Relaxed structures from a DFT study of a single Cu adatom at a close-packed step, with Co in every second site of its edge, of Cu(100)

They can include metastable forms and reference structures, such as a clean host or a free molecule. Learned potentials proposed many of the starting structures, and made any amorphous part.

A clean slab (Co2Cu78, net moment 4 μB), relaxed in r2SCAN+rVV10 with the first 40 atoms held:
80
Lattice="10.0709 0 0 1.2589 11.4688 0 0 0 22.9" pbc="T T F"
Cu 1.259 7.6 2
Cu 3.777 7.6 2
Cu 6.294 7.6 2
Cu 8.812 7.6 2
Cu 1.259 10.087 2.391
Cu 3.777 10.087 2.391
Cu 6.294 10.087 2.391
Cu 8.812 10.087 2.391
Cu 2.518 1.105 2.782
Cu 5.035 1.105 2.782
Cu 7.553 1.105 2.782
Cu 10.071 1.105 2.782
Cu 2.518 3.593 3.172
Cu 5.035 3.593 3.172
Cu 7.553 3.593 3.172
Cu 10.071 3.593 3.172
Cu 2.518 6.08 3.563
Cu 5.035 6.08 3.563
Cu 7.553 6.08 3.563
Cu 10.071 6.08 3.563
Cu 2.518 8.567 3.954
Cu 5.035 8.567 3.954
Cu 7.553 8.567 3.954
Cu 10.071 8.567 3.954
Cu 2.518 11.054 4.345
Cu 5.035 11.054 4.345
Cu 7.553 11.054 4.345
Cu 10.071 11.054 4.345
Cu 1.259 2.073 4.736
Cu 3.777 2.073 4.736
Cu 6.294 2.073 4.736
Cu 8.812 2.073 4.736
Cu 1.259 4.56 5.127
Cu 3.777 4.56 5.127
Cu 6.294 4.56 5.127
Cu 8.812 4.56 5.127
Cu 1.259 7.047 5.517
Cu 3.777 7.047 5.517
Cu 6.294 7.047 5.517
Cu 8.812 7.047 5.517
Cu 1.259 9.536 5.913
Cu 3.777 9.538 5.918
Cu 6.295 9.536 5.913
Cu 8.812 9.538 5.918
Cu 2.519 0.533 6.32
Cu 5.037 0.533 6.321
Cu 7.555 0.533 6.32
Cu 10.072 0.533 6.321
Cu 2.518 3.021 6.701
Cu 5.037 3.023 6.7
Cu 7.553 3.021 6.701
Cu 10.072 3.023 6.7
Cu 2.517 5.511 7.081
Cu 5.037 5.511 7.082
Cu 7.552 5.511 7.081
Cu 10.073 5.511 7.082
Cu 2.522 8.005 7.462
Cu 5.034 8.005 7.461
Cu 7.557 8.005 7.462
Cu 10.069 8.005 7.461
Cu 2.52 10.529 7.918
Cu 5.037 10.528 7.918
Cu 7.555 10.529 7.918
Cu 10.072 10.528 7.918
Cu 1.259 1.528 8.235
Cu 3.78 1.526 8.234
Cu 6.295 1.528 8.235
Cu 8.815 1.526 8.234
Cu 1.261 4.002 8.604
Cu 3.778 3.998 8.602
Cu 6.296 4.002 8.604
Cu 8.813 3.998 8.602
Cu 1.26 6.482 8.988
Cu 3.777 6.467 8.984
Cu 6.295 6.482 8.988
Cu 8.812 6.467 8.984
Cu 1.259 8.938 9.326
Cu 6.295 8.938 9.326
Co 3.778 8.929 9.366
Co 8.813 8.929 9.366

A clean slab (Co2Cu78, net moment 3.4 μB), relaxed in PBEsol with the first 40 atoms held:
80
Lattice="10.08 0 0 1.26 11.4791 0 0 0 22.9206" pbc="T T F"
Cu 1.26 7.607 2.002
Cu 3.78 7.607 2.002
Cu 6.3 7.607 2.002
Cu 8.82 7.607 2.002
Cu 1.26 10.096 2.393
Cu 3.78 10.096 2.393
Cu 6.3 10.096 2.393
Cu 8.82 10.096 2.393
Cu 2.52 1.106 2.784
Cu 5.04 1.106 2.784
Cu 7.56 1.106 2.784
Cu 10.08 1.106 2.784
Cu 2.52 3.596 3.175
Cu 5.04 3.596 3.175
Cu 7.56 3.596 3.175
Cu 10.08 3.596 3.175
Cu 2.52 6.085 3.566
Cu 5.04 6.085 3.566
Cu 7.56 6.085 3.566
Cu 10.08 6.085 3.566
Cu 2.52 8.575 3.958
Cu 5.04 8.575 3.958
Cu 7.56 8.575 3.958
Cu 10.08 8.575 3.958
Cu 2.52 11.064 4.349
Cu 5.04 11.064 4.349
Cu 7.56 11.064 4.349
Cu 10.08 11.064 4.349
Cu 1.26 2.075 4.74
Cu 3.78 2.075 4.74
Cu 6.3 2.075 4.74
Cu 8.82 2.075 4.74
Cu 1.26 4.564 5.131
Cu 3.78 4.564 5.131
Cu 6.3 4.564 5.131
Cu 8.82 4.564 5.131
Cu 1.26 7.053 5.522
Cu 3.78 7.053 5.522
Cu 6.3 7.053 5.522
Cu 8.82 7.053 5.522
Cu 1.26 9.55 5.919
Cu 6.3 9.55 5.919
Cu 3.78 9.551 5.924
Cu 8.82 9.551 5.924
Cu 2.521 0.534 6.327
Cu 5.04 0.536 6.326
Cu 7.561 0.534 6.327
Cu 10.081 0.536 6.326
Cu 2.521 3.029 6.705
Cu 5.04 3.03 6.704
Cu 7.56 3.029 6.705
Cu 10.08 3.03 6.704
Cu 2.519 5.519 7.085
Cu 5.043 5.519 7.086
Cu 7.559 5.519 7.085
Cu 10.082 5.519 7.086
Cu 2.518 8.012 7.454
Cu 5.043 8.012 7.454
Cu 7.558 8.012 7.454
Cu 10.083 8.012 7.454
Cu 2.521 10.541 7.933
Cu 5.038 10.541 7.933
Cu 7.561 10.541 7.933
Cu 10.078 10.541 7.933
Cu 1.26 1.536 8.232
Cu 3.782 1.534 8.232
Cu 6.3 1.536 8.232
Cu 8.822 1.534 8.232
Cu 1.261 4.012 8.607
Cu 3.78 4.012 8.606
Cu 6.301 4.012 8.607
Cu 8.82 4.012 8.606
Cu 1.262 6.493 8.988
Cu 3.782 6.492 8.98
Cu 6.302 6.493 8.988
Cu 8.822 6.492 8.98
Co 3.778 8.927 9.274
Co 8.818 8.927 9.274
Cu 1.259 8.953 9.325
Cu 6.299 8.953 9.325

A clean slab (Co2Cu78), relaxed in PBEsol with the first 40 atoms held:
80
Lattice="10.08 0 0 1.26 11.4791 0 0 0 22.9206" pbc="T T F"
Cu 1.26 7.607 2.002
Cu 3.78 7.607 2.002
Cu 6.3 7.607 2.002
Cu 8.82 7.607 2.002
Cu 1.26 10.096 2.393
Cu 3.78 10.096 2.393
Cu 6.3 10.096 2.393
Cu 8.82 10.096 2.393
Cu 2.52 1.106 2.784
Cu 5.04 1.106 2.784
Cu 7.56 1.106 2.784
Cu 10.08 1.106 2.784
Cu 2.52 3.596 3.175
Cu 5.04 3.596 3.175
Cu 7.56 3.596 3.175
Cu 10.08 3.596 3.175
Cu 2.52 6.085 3.566
Cu 5.04 6.085 3.566
Cu 7.56 6.085 3.566
Cu 10.08 6.085 3.566
Cu 2.52 8.575 3.958
Cu 5.04 8.575 3.958
Cu 7.56 8.575 3.958
Cu 10.08 8.575 3.958
Cu 2.52 11.064 4.349
Cu 5.04 11.064 4.349
Cu 7.56 11.064 4.349
Cu 10.08 11.064 4.349
Cu 1.26 2.075 4.74
Cu 3.78 2.075 4.74
Cu 6.3 2.075 4.74
Cu 8.82 2.075 4.74
Cu 1.26 4.564 5.131
Cu 3.78 4.564 5.131
Cu 6.3 4.564 5.131
Cu 8.82 4.564 5.131
Cu 1.26 7.053 5.522
Cu 3.78 7.053 5.522
Cu 6.3 7.053 5.522
Cu 8.82 7.053 5.522
Cu 1.26 9.55 5.918
Cu 3.78 9.552 5.924
Cu 6.3 9.55 5.918
Cu 8.82 9.552 5.924
Cu 2.521 0.534 6.327
Cu 5.041 0.536 6.326
Cu 7.561 0.534 6.327
Cu 10.081 0.536 6.326
Cu 2.521 3.029 6.705
Cu 5.04 3.03 6.704
Cu 7.561 3.029 6.705
Cu 10.08 3.03 6.704
Cu 2.519 5.519 7.086
Cu 5.042 5.519 7.086
Cu 7.559 5.519 7.086
Cu 10.082 5.519 7.086
Cu 2.517 8.013 7.453
Cu 5.044 8.013 7.453
Cu 7.557 8.012 7.453
Cu 10.084 8.013 7.453
Cu 2.521 10.542 7.934
Cu 5.038 10.542 7.933
Cu 7.561 10.542 7.934
Cu 10.078 10.542 7.933
Cu 1.26 1.535 8.232
Cu 3.782 1.534 8.232
Cu 6.3 1.535 8.232
Cu 8.822 1.534 8.232
Cu 1.261 4.012 8.607
Cu 3.78 4.013 8.607
Cu 6.301 4.012 8.607
Cu 8.82 4.012 8.607
Cu 1.262 6.495 8.989
Cu 3.782 6.494 8.982
Cu 6.302 6.495 8.989
Cu 8.822 6.493 8.982
Co 3.779 8.927 9.268
Co 8.819 8.926 9.268
Cu 1.259 8.957 9.328
Cu 6.299 8.956 9.328

A clean slab (Co2Cu78, net moment 3.8 μB), relaxed in RPBE with the first 40 atoms held:
80
Lattice="10.3891 0 0 1.2986 11.8312 0 0 0 23.6236" pbc="T T F"
Cu 1.299 7.84 2.063
Cu 3.896 7.84 2.063
Cu 6.493 7.84 2.063
Cu 9.091 7.84 2.063
Cu 1.299 10.406 2.466
Cu 3.896 10.406 2.466
Cu 6.493 10.406 2.466
Cu 9.091 10.406 2.466
Cu 2.597 1.14 2.87
Cu 5.194 1.14 2.87
Cu 7.792 1.14 2.87
Cu 10.389 1.14 2.87
Cu 2.597 3.706 3.273
Cu 5.194 3.706 3.273
Cu 7.792 3.706 3.273
Cu 10.389 3.706 3.273
Cu 2.597 6.272 3.676
Cu 5.194 6.272 3.676
Cu 7.792 6.272 3.676
Cu 10.389 6.272 3.676
Cu 2.597 8.838 4.079
Cu 5.194 8.838 4.079
Cu 7.792 8.838 4.079
Cu 10.389 8.838 4.079
Cu 2.597 11.403 4.482
Cu 5.194 11.403 4.482
Cu 7.792 11.403 4.482
Cu 10.389 11.403 4.482
Cu 1.299 2.138 4.886
Cu 3.896 2.138 4.886
Cu 6.493 2.138 4.886
Cu 9.091 2.138 4.886
Cu 1.299 4.704 5.289
Cu 3.896 4.704 5.289
Cu 6.493 4.704 5.289
Cu 9.091 4.704 5.289
Cu 1.299 7.27 5.692
Cu 3.896 7.27 5.692
Cu 6.493 7.27 5.692
Cu 9.091 7.27 5.692
Cu 1.299 9.836 6.095
Cu 3.896 9.838 6.101
Cu 6.494 9.836 6.095
Cu 9.09 9.838 6.101
Cu 2.597 0.544 6.521
Cu 5.195 0.547 6.518
Cu 7.791 0.544 6.521
Cu 10.39 0.547 6.518
Cu 2.597 3.121 6.907
Cu 5.195 3.123 6.906
Cu 7.792 3.121 6.907
Cu 10.389 3.123 6.906
Cu 2.596 5.687 7.304
Cu 5.196 5.689 7.305
Cu 7.79 5.687 7.304
Cu 10.39 5.689 7.305
Cu 2.596 8.254 7.691
Cu 5.2 8.256 7.691
Cu 7.79 8.254 7.691
Cu 10.395 8.256 7.691
Cu 2.596 10.858 8.168
Cu 5.192 10.858 8.167
Cu 7.79 10.858 8.168
Cu 10.386 10.858 8.167
Cu 1.298 1.583 8.474
Cu 3.899 1.577 8.473
Cu 6.492 1.583 8.474
Cu 9.093 1.577 8.473
Cu 1.299 4.137 8.867
Cu 3.896 4.122 8.864
Cu 6.494 4.137 8.867
Cu 9.091 4.122 8.864
Cu 1.298 6.696 9.265
Cu 3.895 6.673 9.261
Cu 6.493 6.696 9.265
Cu 9.089 6.673 9.261
Cu 1.3 9.24 9.625
Co 3.898 9.197 9.563
Cu 6.494 9.24 9.625
Co 9.093 9.197 9.563

A clean slab (Co2Cu78), relaxed in RPBE with the first 40 atoms held:
80
Lattice="10.3891 0 0 1.2986 11.8312 0 0 0 23.6236" pbc="T T F"
Cu 1.299 7.84 2.063
Cu 3.896 7.84 2.063
Cu 6.493 7.84 2.063
Cu 9.091 7.84 2.063
Cu 1.299 10.406 2.466
Cu 3.896 10.406 2.466
Cu 6.493 10.406 2.466
Cu 9.091 10.406 2.466
Cu 2.597 1.14 2.87
Cu 5.194 1.14 2.87
Cu 7.792 1.14 2.87
Cu 10.389 1.14 2.87
Cu 2.597 3.706 3.273
Cu 5.194 3.706 3.273
Cu 7.792 3.706 3.273
Cu 10.389 3.706 3.273
Cu 2.597 6.272 3.676
Cu 5.194 6.272 3.676
Cu 7.792 6.272 3.676
Cu 10.389 6.272 3.676
Cu 2.597 8.838 4.079
Cu 5.194 8.838 4.079
Cu 7.792 8.838 4.079
Cu 10.389 8.838 4.079
Cu 2.597 11.403 4.482
Cu 5.194 11.403 4.482
Cu 7.792 11.403 4.482
Cu 10.389 11.403 4.482
Cu 1.299 2.138 4.886
Cu 3.896 2.138 4.886
Cu 6.493 2.138 4.886
Cu 9.091 2.138 4.886
Cu 1.299 4.704 5.289
Cu 3.896 4.704 5.289
Cu 6.493 4.704 5.289
Cu 9.091 4.704 5.289
Cu 1.299 7.27 5.692
Cu 3.896 7.27 5.692
Cu 6.493 7.27 5.692
Cu 9.091 7.27 5.692
Cu 1.298 9.836 6.094
Cu 3.896 9.838 6.101
Cu 6.493 9.836 6.094
Cu 9.09 9.838 6.101
Cu 2.597 0.544 6.52
Cu 5.195 0.547 6.518
Cu 7.792 0.545 6.52
Cu 10.39 0.547 6.518
Cu 2.598 3.12 6.907
Cu 5.195 3.123 6.906
Cu 7.792 3.121 6.907
Cu 10.389 3.123 6.906
Cu 2.596 5.687 7.304
Cu 5.196 5.688 7.305
Cu 7.791 5.687 7.304
Cu 10.391 5.688 7.305
Cu 2.593 8.256 7.691
Cu 5.198 8.256 7.691
Cu 7.788 8.256 7.691
Cu 10.393 8.257 7.691
Cu 2.596 10.859 8.168
Cu 5.194 10.857 8.167
Cu 7.79 10.859 8.168
Cu 10.389 10.858 8.166
Cu 1.298 1.583 8.475
Cu 3.899 1.577 8.474
Cu 6.492 1.583 8.475
Cu 9.093 1.577 8.473
Cu 1.299 4.136 8.868
Cu 3.897 4.123 8.864
Cu 6.494 4.136 8.868
Cu 9.091 4.123 8.865
Cu 1.299 6.695 9.265
Cu 3.896 6.674 9.262
Cu 6.494 6.694 9.265
Cu 9.091 6.675 9.262
Cu 1.297 9.237 9.631
Co 3.894 9.202 9.56
Cu 6.492 9.236 9.631
Co 9.089 9.204 9.559
